Relaxed structures: Cmcm Zr3AlN(010) on Fm-3m ZrN(100)

3 cells of Zr3AlN(010) on 9 of ZrN(100), with [10-1] along [011]; the film is strained by +4.1% and +0.1% in the plane and −1.2% along its normal. The learned potential PET-MAD placed the film on the substrate, for up to three pairs of terminations. DFT then relaxed up to 6 Å on each side of the interface, with the rest of the substrate held and the rest of the film rigid, and the same atoms of each slab alone.

The interface (12 Al, 66 N and 90 Zr atoms), relaxed in r2SCAN+rVV10:
168
Lattice="-9.716 0 0 -3.2387 -9.716 0 0 0 38.4" pbc="T T F"
N -12.95 -9.715 7.383
N -9.712 -9.715 7.383
N -6.473 -9.715 7.383
N -9.712 -6.476 7.383
N -6.473 -6.476 7.383
N -3.234 -6.476 7.383
N -9.712 -3.237 7.383
N -6.473 -3.237 7.383
N -3.234 -3.237 7.383
Zr -11.334 -8.096 7.586
Zr -8.095 -8.096 7.586
Zr -4.856 -8.096 7.586
Zr -11.334 -4.857 7.586
Zr -8.095 -4.857 7.586
Zr -4.856 -4.857 7.586
Zr -8.095 -1.619 7.586
Zr -4.856 -1.619 7.586
Zr -1.618 -1.619 7.586
N -11.333 -8.097 9.738
N -8.095 -8.097 9.738
N -4.856 -8.097 9.738
N -11.333 -4.859 9.738
N -8.095 -4.859 9.738
N -4.856 -4.859 9.738
N -8.095 -1.62 9.738
N -4.856 -1.62 9.738
N -1.617 -1.62 9.738
Zr -9.716 -6.479 9.771
Zr -6.478 -6.479 9.771
Zr -3.239 -6.479 9.771
Zr -9.716 -3.24 9.771
Zr -6.478 -3.24 9.771
Zr -3.239 -3.24 9.771
Zr -6.478 -0.001 9.771
Zr -3.239 -0.001 9.771
Zr 0 -0.001 9.771
Zr -11.335 -8.097 12.047
Zr -8.097 -8.097 12.047
Zr -4.858 -8.097 12.047
N -9.716 -6.477 12.047
N -6.477 -6.477 12.047
N -3.239 -6.477 12.047
Zr -8.097 -4.858 12.047
Zr -4.858 -4.858 12.047
Zr -1.619 -4.858 12.047
N -9.716 -3.239 12.047
N -6.477 -3.239 12.047
N -3.239 -3.239 12.047
Zr -8.097 -1.619 12.047
Zr -4.858 -1.619 12.047
Zr -1.619 -1.619 12.047
N -6.477 0 12.047
N -3.239 0 12.047
N 0 0 12.047
N -11.335 -8.097 14.338
N -8.097 -8.097 14.338
N -4.858 -8.097 14.338
Zr -9.716 -6.477 14.338
Zr -6.477 -6.477 14.338
Zr -3.239 -6.477 14.338
N -8.097 -4.858 14.338
N -4.858 -4.858 14.338
N -1.619 -4.858 14.338
Zr -9.716 -3.239 14.338
Zr -6.477 -3.239 14.338
Zr -3.239 -3.239 14.338
N -8.097 -1.619 14.338
N -4.858 -1.619 14.338
N -1.619 -1.619 14.338
Zr -6.477 0 14.338
Zr -3.239 0 14.338
Zr 0 0 14.338
N -9.719 -9.705 16.645
N -3.242 -9.705 16.625
Zr -4.856 -8.096 16.634
N -9.711 -6.488 16.645
N -6.473 -6.488 16.622
Zr -8.083 -4.892 16.628
Zr -4.834 -4.856 16.61
N -9.715 -3.233 16.604
N -6.477 -3.243 16.602
Zr -8.108 -1.583 16.627
Zr -1.643 -1.62 16.605
Zr -11.33 -8.067 16.682
Zr -8.099 -8.126 16.681
N -3.229 -6.47 16.665
Zr -11.331 -4.858 16.676
N -3.238 -3.238 16.678
Zr -4.861 -1.621 16.676
N -3.245 -0.007 16.664
Zr -6.523 -3.283 18.77
Zr -9.677 -3.184 18.771
Zr -3.321 -9.628 18.868
N -8.094 -8.184 18.946
N -11.332 -8.008 18.945
Zr -6.39 -6.57 18.866
Zr -9.609 -6.456 18.926
N -8.015 -4.899 18.936
N -4.828 -4.852 18.893
N -11.22 -4.785 18.944
N -4.966 -1.695 18.942
N -8.171 -1.579 18.933
N -1.647 -1.622 18.879
Zr -6.576 -0.02 18.926
N -4.854 -8.096 18.985
Zr -3.257 -6.391 18.976
Zr -3.233 -3.24 19.046
Zr -3.215 -0.087 18.973
Zr -8.023 -8.513 21.223
Zr -11.393 -7.689 21.222
Zr -7.348 -5.136 21.205
Zr -10.665 -4.377 21.246
Zr -5.496 -2.107 21.242
Zr -8.812 -1.337 21.211
Zr -4.856 -8.091 21.669
Zr -3.827 -4.906 22.088
Zr -2.615 -1.585 22.081
N -12.341 -9.017 22.647
N -7.049 -7.193 22.64
N -5.911 -3.99 22.598
N -10.243 -2.493 22.603
N -11.387 -5.777 22.689
N -4.774 -0.71 22.69
Zr -9.216 -6.467 23.239
Zr -6.939 -0.02 23.245
Zr -8.078 -3.244 23.259
Zr -6.087 -5.816 23.99
Zr -0.356 -0.671 23.992
Zr -7.127 -8.993 24.067
Zr -2.552 -7.215 24.068
Zr -1.436 -3.917 24.118
Zr -5.002 -2.571 24.117
Al -9.696 -8.101 25.512
Al -4.84 -8.101 25.517
Al -8.614 -4.87 25.515
Al -3.773 -4.894 25.484
Al -7.542 -1.619 25.517
Al -2.667 -1.594 25.486
Zr -12.069 -9.036 26.865
Zr -7.325 -7.169 26.865
Zr -10.99 -5.797 26.865
Zr -6.245 -3.93 26.865
Zr -9.91 -2.558 26.865
Zr -5.166 -0.692 26.865
Zr -4.297 -6.483 27.828
Zr -3.218 -3.244 27.828
Zr -2.138 -0.005 27.828
N -7.537 -8.923 28.316
N -11.858 -7.282 28.316
N -6.457 -5.684 28.316
N -10.778 -4.043 28.316
N -5.378 -2.446 28.316
N -9.699 -0.805 28.316
Zr -9.698 -8.101 28.727
Zr -8.618 -4.862 28.727
Zr -7.539 -1.623 28.727
Zr -3.004 -8.767 29.768
Zr -6.669 -7.439 29.766
Zr -1.925 -5.528 29.768
Zr -5.59 -4.2 29.766
Zr -0.845 -2.289 29.768
Zr -4.51 -0.962 29.766
Al -9.155 -6.485 30.983
Al -8.076 -3.246 30.983
Al -6.996 -0.007 30.983
Al -4.301 -6.481 31.058
Al -3.222 -3.243 31.058
Al -2.142 -0.004 31.058

The strained slab of Cmcm Zr3AlN(010) alone (12 Al, 12 N and 36 Zr atoms), relaxed in r2SCAN+rVV10:
60
Lattice="-9.716 0 0 -3.2387 -9.716 0 0 0 23.04" pbc="T T F"
Zr -8.024 -8.736 6.654
Zr -11.35 -7.466 6.654
Zr -6.945 -5.498 6.654
Zr -10.27 -4.228 6.654
Zr -5.865 -2.259 6.654
Zr -9.191 -0.989 6.654
Zr -4.83 -8.101 7.566
Zr -3.75 -4.863 7.566
Zr -2.67 -1.624 7.566
N -12.343 -8.909 7.929
N -7.032 -7.293 7.93
N -11.264 -5.671 7.929
N -5.952 -4.054 7.93
N -10.184 -2.432 7.929
N -4.873 -0.816 7.93
Zr -9.148 -6.482 8.564
Zr -8.068 -3.243 8.564
Zr -6.988 -0.005 8.564
Zr -7.18 -9.058 9.43
Zr -2.479 -7.145 9.429
Zr -6.1 -5.819 9.43
Zr -1.399 -3.906 9.429
Zr -5.021 -2.581 9.43
Zr -0.32 -0.667 9.429
Al -4.829 -8.101 10.809
Al -3.75 -4.862 10.809
Al -2.67 -1.624 10.809
Al -9.687 -8.101 10.862
Al -8.608 -4.863 10.862
Al -7.528 -1.624 10.862
Zr -12.059 -9.035 12.209
Zr -7.315 -7.168 12.209
Zr -10.98 -5.796 12.209
Zr -6.235 -3.93 12.209
Zr -9.9 -2.557 12.209
Zr -5.156 -0.691 12.209
Zr -4.287 -6.482 13.172
Zr -3.208 -3.243 13.172
Zr -2.128 -0.005 13.172
N -7.527 -8.922 13.66
N -11.848 -7.281 13.66
N -6.447 -5.684 13.66
N -10.768 -4.043 13.66
N -5.368 -2.445 13.66
N -9.689 -0.804 13.66
Zr -9.688 -8.1 14.071
Zr -8.608 -4.861 14.071
Zr -7.529 -1.623 14.071
Zr -2.994 -8.766 15.112
Zr -6.659 -7.438 15.109
Zr -1.915 -5.527 15.112
Zr -5.58 -4.199 15.109
Zr -0.835 -2.288 15.112
Zr -4.5 -0.961 15.109
Al -9.146 -6.484 16.327
Al -8.066 -3.245 16.327
Al -6.986 -0.006 16.327
Al -4.291 -6.481 16.401
Al -3.212 -3.242 16.401
Al -2.132 -0.003 16.401

The interface (12 Al, 66 N and 90 Zr atoms), relaxed in r2SCAN+rVV10:
168
Lattice="-9.716 0 0 -3.2387 -9.716 0 0 0 38.4" pbc="T T F"
N -12.95 -9.715 7.51
N -9.712 -9.715 7.51
N -6.473 -9.715 7.51
N -9.712 -6.476 7.51
N -6.473 -6.476 7.51
N -3.234 -6.476 7.51
N -9.712 -3.237 7.51
N -6.473 -3.237 7.51
N -3.234 -3.237 7.51
Zr -11.334 -8.096 7.713
Zr -8.095 -8.096 7.713
Zr -4.856 -8.096 7.713
Zr -11.334 -4.857 7.713
Zr -8.095 -4.857 7.713
Zr -4.856 -4.857 7.713
Zr -8.095 -1.619 7.713
Zr -4.856 -1.619 7.713
Zr -1.618 -1.619 7.713
N -11.333 -8.097 9.865
N -8.095 -8.097 9.865
N -4.856 -8.097 9.865
Zr -9.716 -6.479 9.898
Zr -6.478 -6.479 9.898
Zr -3.239 -6.479 9.898
N -11.333 -4.859 9.865
N -8.095 -4.859 9.865
N -4.856 -4.859 9.865
Zr -9.716 -3.24 9.898
Zr -6.478 -3.24 9.898
Zr -3.239 -3.24 9.898
N -8.095 -1.62 9.865
N -4.856 -1.62 9.865
N -1.617 -1.62 9.865
Zr -6.478 -0.001 9.898
Zr -3.239 -0.001 9.898
Zr 0 -0.001 9.898
Zr -11.335 -8.097 12.175
Zr -8.097 -8.097 12.175
Zr -4.858 -8.097 12.175
N -9.716 -6.477 12.175
N -6.477 -6.477 12.175
N -3.239 -6.477 12.175
Zr -8.097 -4.858 12.175
Zr -4.858 -4.858 12.175
Zr -1.619 -4.858 12.175
N -9.716 -3.239 12.175
N -6.477 -3.239 12.175
N -3.239 -3.239 12.175
Zr -8.097 -1.619 12.175
Zr -4.858 -1.619 12.175
Zr -1.619 -1.619 12.175
N -6.477 0 12.175
N -3.239 0 12.175
N 0 0 12.175
N -11.335 -8.097 14.464
N -8.097 -8.097 14.464
N -4.858 -8.097 14.464
Zr -9.716 -6.477 14.464
Zr -6.477 -6.477 14.464
Zr -3.239 -6.477 14.464
N -8.097 -4.858 14.464
N -4.858 -4.858 14.464
N -1.619 -4.858 14.464
Zr -9.716 -3.239 14.464
Zr -6.477 -3.239 14.464
Zr -3.239 -3.239 14.464
N -8.097 -1.619 14.464
N -4.858 -1.619 14.464
N -1.619 -1.619 14.464
Zr -6.477 0 14.464
Zr -3.239 0 14.464
Zr 0 0 14.464
Zr -11.335 -8.101 16.738
Zr -4.86 -4.857 16.736
Zr -8.112 -1.647 16.727
Zr -4.841 -1.591 16.725
N -6.474 -9.708 16.838
Zr -8.092 -8.075 16.76
Zr -4.858 -8.103 16.791
N -9.727 -6.476 16.841
N -6.467 -6.481 16.842
N -3.24 -6.479 16.803
Zr -8.103 -4.882 16.758
Zr -1.621 -4.855 16.79
N -9.72 -3.247 16.838
N -6.468 -3.238 16.762
N -3.248 -3.232 16.812
Zr -1.62 -1.62 16.777
N -9.707 -0.009 16.815
N -6.487 -0.002 16.763
N -8.111 -1.661 18.88
N -4.843 -1.583 18.878
N -11.347 -8.11 18.958
N -8.131 -8.077 19.007
Zr -3.24 -6.48 19.031
N -8.068 -4.878 19.009
N -4.847 -4.849 18.962
Zr -6.452 -3.2 19.011
Zr -6.5 -0.05 19.016
N -4.811 -8.134 19.089
N -1.669 -4.822 19.086
Zr -3.345 -3.177 19.077
N -1.623 -1.62 19.068
Zr -9.612 -0.068 19.088
Zr -6.523 -9.672 19.198
Zr -9.799 -6.521 19.155
Zr -6.399 -6.436 19.161
Zr -9.669 -3.279 19.192
Al -8.459 -8.172 21.019
Al -7.756 -4.787 21.024
Al -4.45 -8.167 21.065
Al -2.027 -4.785 21.06
Al -1.634 -1.629 21.067
Al -6.52 -1.645 21.411
Zr -11.042 -9.016 22.315
Zr -5.183 -3.965 22.317
Zr -4.09 -0.686 22.445
Zr -8.931 -2.583 22.459
Zr -6.461 -7.061 22.563
Zr -9.761 -5.921 22.565
Zr -3.255 -6.484 23.242
Zr -4.357 -9.711 23.408
Zr -2.168 -3.268 23.413
N -10.819 -7.329 23.847
N -5.413 -5.65 23.849
N -4.317 -2.484 23.836
N -8.686 -0.779 23.837
N -6.52 -8.91 23.913
N -9.718 -4.077 23.923
Zr -8.667 -8.153 24.446
Zr -7.567 -4.83 24.447
Zr -6.502 -1.632 24.356
Zr -11.71 -8.781 25.27
Zr -5.601 -7.433 25.332
Zr -10.635 -5.548 25.334
Zr -4.528 -4.197 25.274
Zr -9.524 -2.295 25.332
Zr -3.477 -0.968 25.326
Al -3.26 -6.489 26.627
Al -2.181 -3.25 26.627
Al -1.101 -0.012 26.627
Al -8.118 -6.492 26.735
Al -7.039 -3.253 26.735
Al -5.959 -0.014 26.735
Zr -6.867 -8.775 28.135
Zr -10.454 -7.447 28.133
Zr -5.788 -5.537 28.135
Zr -9.375 -4.209 28.133
Zr -4.708 -2.298 28.135
Zr -8.295 -0.97 28.133
Zr -3.801 -8.109 28.89
Zr -2.722 -4.87 28.89
Zr -1.642 -1.632 28.89
N -11.448 -8.898 29.606
N -5.876 -7.32 29.61
N -10.369 -5.659 29.606
N -4.796 -4.081 29.61
N -9.289 -2.421 29.606
N -3.717 -0.842 29.61
Zr -8.126 -6.489 30.015
Zr -7.047 -3.251 30.015
Zr -5.967 -0.012 30.015
Zr -5.92 -9.129 30.903
Zr -11.404 -7.082 30.9
Zr -4.84 -5.89 30.903
Zr -10.325 -3.843 30.9
Zr -3.76 -2.651 30.903
Zr -9.245 -0.604 30.9

The strained slab of Cmcm Zr3AlN(010) alone (12 Al, 12 N and 36 Zr atoms), relaxed in r2SCAN+rVV10:
60
Lattice="-9.716 0 0 -3.2387 -9.716 0 0 0 23.04" pbc="T T F"
Al -8.66 -8.116 6.594
Al -7.581 -4.877 6.594
Al -6.501 -1.639 6.594
Al -3.802 -8.116 6.765
Al -2.722 -4.877 6.765
Al -1.643 -1.639 6.765
Zr -10.996 -9.086 7.927
Zr -6.324 -7.146 7.927
Zr -9.916 -5.847 7.927
Zr -5.245 -3.907 7.927
Zr -8.836 -2.609 7.927
Zr -4.165 -0.668 7.927
Zr -3.263 -6.496 8.952
Zr -2.183 -3.258 8.952
Zr -1.103 -0.019 8.952
N -6.506 -8.917 9.357
N -10.815 -7.315 9.356
N -5.426 -5.678 9.357
N -9.735 -4.076 9.356
N -4.346 -2.439 9.357
N -8.656 -0.837 9.356
Zr -8.661 -8.116 9.887
Zr -7.581 -4.877 9.887
Zr -6.501 -1.639 9.887
Zr -11.687 -8.792 10.833
Zr -5.634 -7.439 10.834
Zr -10.607 -5.553 10.833
Zr -4.554 -4.201 10.834
Zr -9.528 -2.314 10.833
Zr -3.475 -0.962 10.834
Al -3.262 -6.495 12.127
Al -2.182 -3.256 12.127
Al -1.103 -0.018 12.127
Al -8.12 -6.497 12.235
Al -7.04 -3.259 12.235
Al -5.961 -0.02 12.235
Zr -6.869 -8.781 13.635
Zr -10.456 -7.453 13.633
Zr -5.789 -5.543 13.635
Zr -9.377 -4.215 13.633
Zr -4.71 -2.304 13.635
Zr -8.297 -0.976 13.633
Zr -3.803 -8.115 14.391
Zr -2.723 -4.876 14.391
Zr -1.644 -1.638 14.391
N -11.45 -8.904 15.106
N -5.878 -7.326 15.11
N -10.37 -5.665 15.106
N -4.798 -4.087 15.11
N -9.29 -2.427 15.106
N -3.718 -0.848 15.11
Zr -8.128 -6.495 15.516
Zr -7.048 -3.257 15.516
Zr -5.969 -0.018 15.516
Zr -5.921 -9.135 16.404
Zr -11.406 -7.088 16.401
Zr -4.842 -5.896 16.404
Zr -10.326 -3.849 16.401
Zr -3.762 -2.657 16.404
Zr -9.246 -0.61 16.401

The interface (12 Al, 66 N and 90 Zr atoms), relaxed in r2SCAN+rVV10:
168
Lattice="-9.716 0 0 -3.2387 -9.716 0 0 0 38.4" pbc="T T F"
N -12.95 -9.715 7.027
N -9.712 -9.715 7.027
N -6.473 -9.715 7.027
N -9.712 -6.476 7.027
N -6.473 -6.476 7.027
N -3.234 -6.476 7.027
N -9.712 -3.237 7.027
N -6.473 -3.237 7.027
N -3.234 -3.237 7.027
Zr -11.334 -8.096 7.231
Zr -8.095 -8.096 7.231
Zr -4.856 -8.096 7.231
Zr -11.334 -4.857 7.231
Zr -8.095 -4.857 7.231
Zr -4.856 -4.857 7.231
Zr -8.095 -1.619 7.231
Zr -4.856 -1.619 7.231
Zr -1.618 -1.619 7.231
N -11.333 -8.097 9.382
N -8.095 -8.097 9.382
N -4.856 -8.097 9.382
Zr -9.716 -6.479 9.415
Zr -6.478 -6.479 9.415
Zr -3.239 -6.479 9.415
N -11.333 -4.859 9.382
N -8.095 -4.859 9.382
N -4.856 -4.859 9.382
Zr -9.716 -3.24 9.415
Zr -6.478 -3.24 9.415
Zr -3.239 -3.24 9.415
N -8.095 -1.62 9.382
N -4.856 -1.62 9.382
N -1.617 -1.62 9.382
Zr -6.478 -0.001 9.415
Zr -3.239 -0.001 9.415
Zr 0 -0.001 9.415
Zr -11.335 -8.097 11.692
Zr -8.097 -8.097 11.692
Zr -4.858 -8.097 11.692
N -9.716 -6.477 11.692
N -6.477 -6.477 11.692
N -3.239 -6.477 11.692
Zr -8.097 -4.858 11.692
Zr -4.858 -4.858 11.692
Zr -1.619 -4.858 11.692
N -9.716 -3.239 11.692
N -6.477 -3.239 11.692
N -3.239 -3.239 11.692
Zr -8.097 -1.619 11.692
Zr -4.858 -1.619 11.692
Zr -1.619 -1.619 11.692
N -6.477 0 11.692
N -3.239 0 11.692
N 0 0 11.692
N -11.335 -8.097 13.982
N -8.097 -8.097 13.982
N -4.858 -8.097 13.982
Zr -9.716 -6.477 13.982
Zr -6.477 -6.477 13.982
Zr -3.239 -6.477 13.982
N -8.097 -4.858 13.982
N -4.858 -4.858 13.982
N -1.619 -4.858 13.982
Zr -9.716 -3.239 13.982
Zr -6.477 -3.239 13.982
Zr -3.239 -3.239 13.982
N -8.097 -1.619 13.982
N -4.858 -1.619 13.982
N -1.619 -1.619 13.982
Zr -6.477 0 13.982
Zr -3.239 0 13.982
Zr 0 0 13.982
N -3.239 -6.477 16.24
Zr -11.266 -8.102 16.285
Zr -8.099 -8.108 16.279
Zr -4.868 -8.111 16.255
N -9.701 -6.463 16.347
N -6.492 -6.492 16.347
Zr -4.927 -4.853 16.285
Zr -11.325 -4.843 16.255
Zr -8.094 -4.847 16.279
N -9.703 -3.227 16.328
N -3.262 -3.231 16.258
Zr -8.049 -1.632 16.292
Zr -4.906 -1.607 16.293
Zr -1.619 -1.619 16.267
N -9.693 -0.008 16.257
N -3.251 -0.011 16.327
N -9.702 -9.712 16.373
N -6.491 -3.243 16.374
N -4.78 -8.136 18.423
Zr -3.239 -6.477 18.444
N -1.696 -4.818 18.422
Zr -12.824 -9.7 18.46
N -8.087 -8.098 18.52
N -8.106 -4.857 18.52
Zr -3.369 -3.254 18.46
N -1.619 -1.619 18.45
N -11.251 -8.027 18.595
N -4.942 -4.928 18.594
Zr -9.714 -3.231 18.623
Zr -3.241 -0.007 18.621
Zr -6.503 -6.521 18.66
Zr -9.691 -6.433 18.659
N -4.89 -1.673 18.707
N -8.064 -1.565 18.706
Zr -9.629 -9.67 18.966
Zr -6.564 -3.285 18.964
Al -4.313 -8.218 20.389
Al -2.164 -4.74 20.386
Al -1.62 -1.617 20.441
Zr -11.304 -7.505 21.186
Zr -4.89 -5.447 21.186
Zr -4.346 -2.215 21.248
Zr -8.613 -1.016 21.252
Zr -6.448 -8.938 21.698
Zr -9.754 -4.006 21.703
Zr -8.097 -6.471 22.487
Zr -9.229 -9.669 22.554
Zr -6.967 -3.281 22.553
N -11.433 -8.974 22.862
N -4.761 -3.974 22.86
N -5.986 -7.189 22.97
N -10.209 -5.758 22.972
N -9.108 -2.394 23.017
N -3.848 -0.837 23.015
Zr -3.843 -8.108 23.381
Zr -2.636 -4.84 23.382
Zr -1.621 -1.616 23.427
Zr -10.486 -7.428 24.319
Zr -5.708 -5.52 24.318
Zr -4.613 -2.321 24.361
Zr -8.342 -0.911 24.363
Zr -6.845 -8.764 24.48
Zr -9.348 -4.183 24.482
Al -9.176 -9.711 25.776
Al -4.318 -9.714 25.762
Al -8.096 -6.472 25.776
Al -3.238 -6.475 25.762
Al -7.017 -3.233 25.776
Al -2.159 -3.237 25.762
Zr -11.681 -8.773 27.167
Zr -5.598 -7.417 27.166
Zr -10.601 -5.534 27.167
Zr -4.518 -4.178 27.166
Zr -9.522 -2.295 27.167
Zr -3.439 -0.939 27.166
Zr -8.636 -8.094 28.095
Zr -7.556 -4.855 28.095
Zr -6.477 -1.616 28.095
N -6.494 -8.892 28.611
N -10.787 -7.295 28.613
N -5.414 -5.653 28.611
N -9.708 -4.057 28.613
N -4.335 -2.414 28.611
N -8.628 -0.818 28.613
Zr -4.323 -9.711 29.011
Zr -3.244 -6.472 29.011
Zr -2.164 -3.234 29.011
Zr -10.971 -9.064 30.031
Zr -6.304 -7.123 30.035
Zr -9.892 -5.825 30.031
Zr -5.224 -3.884 30.035
Zr -8.812 -2.587 30.031
Zr -4.145 -0.645 30.035
Al -8.643 -8.091 31.438
Al -7.564 -4.852 31.438
Al -6.484 -1.613 31.438

The strained slab of Cmcm Zr3AlN(010) alone (12 Al, 12 N and 36 Zr atoms), relaxed in r2SCAN+rVV10:
60
Lattice="-9.716 0 0 -3.2387 -9.716 0 0 0 25.6" pbc="T T F"
Al -3.774 -8.088 7.123
Al -2.696 -4.857 7.122
Al -1.615 -1.613 7.121
Zr -6.067 -9.076 8.55
Zr -11.195 -7.108 8.552
Zr -4.991 -5.836 8.552
Zr -10.12 -3.868 8.551
Zr -3.907 -2.6 8.55
Zr -9.039 -0.629 8.552
Zr -9.173 -9.71 9.619
Zr -8.094 -6.471 9.62
Zr -7.014 -3.233 9.619
N -11.332 -8.893 9.94
N -5.935 -7.289 9.938
N -10.252 -5.654 9.939
N -4.856 -4.05 9.938
N -9.173 -2.415 9.938
N -3.776 -0.812 9.937
Zr -3.775 -8.091 10.479
Zr -2.696 -4.854 10.479
Zr -1.616 -1.614 10.479
Zr -6.829 -8.756 11.436
Zr -10.437 -7.425 11.438
Zr -5.75 -5.517 11.437
Zr -9.358 -4.187 11.437
Zr -4.67 -2.279 11.435
Zr -8.278 -0.948 11.437
Al -9.172 -9.709 12.815
Al -4.314 -9.712 12.801
Al -8.093 -6.47 12.815
Al -3.235 -6.473 12.801
Al -7.013 -3.231 12.815
Al -2.155 -3.234 12.801
Zr -11.677 -8.77 14.206
Zr -5.594 -7.414 14.205
Zr -10.598 -5.532 14.206
Zr -4.515 -4.176 14.205
Zr -9.518 -2.293 14.206
Zr -3.435 -0.937 14.205
Zr -8.633 -8.092 15.134
Zr -7.553 -4.853 15.134
Zr -6.473 -1.614 15.134
N -6.49 -8.89 15.651
N -10.784 -7.293 15.652
N -5.411 -5.651 15.651
N -9.704 -4.054 15.652
N -4.331 -2.412 15.651
N -8.625 -0.816 15.652
Zr -4.32 -9.709 16.05
Zr -3.24 -6.47 16.05
Zr -2.161 -3.231 16.05
Zr -10.968 -9.062 17.07
Zr -6.3 -7.121 17.074
Zr -9.888 -5.823 17.07
Zr -5.221 -3.882 17.074
Zr -8.809 -2.585 17.07
Zr -4.141 -0.643 17.074
Al -8.639 -8.089 18.477
Al -7.56 -4.85 18.477
Al -6.48 -1.611 18.477
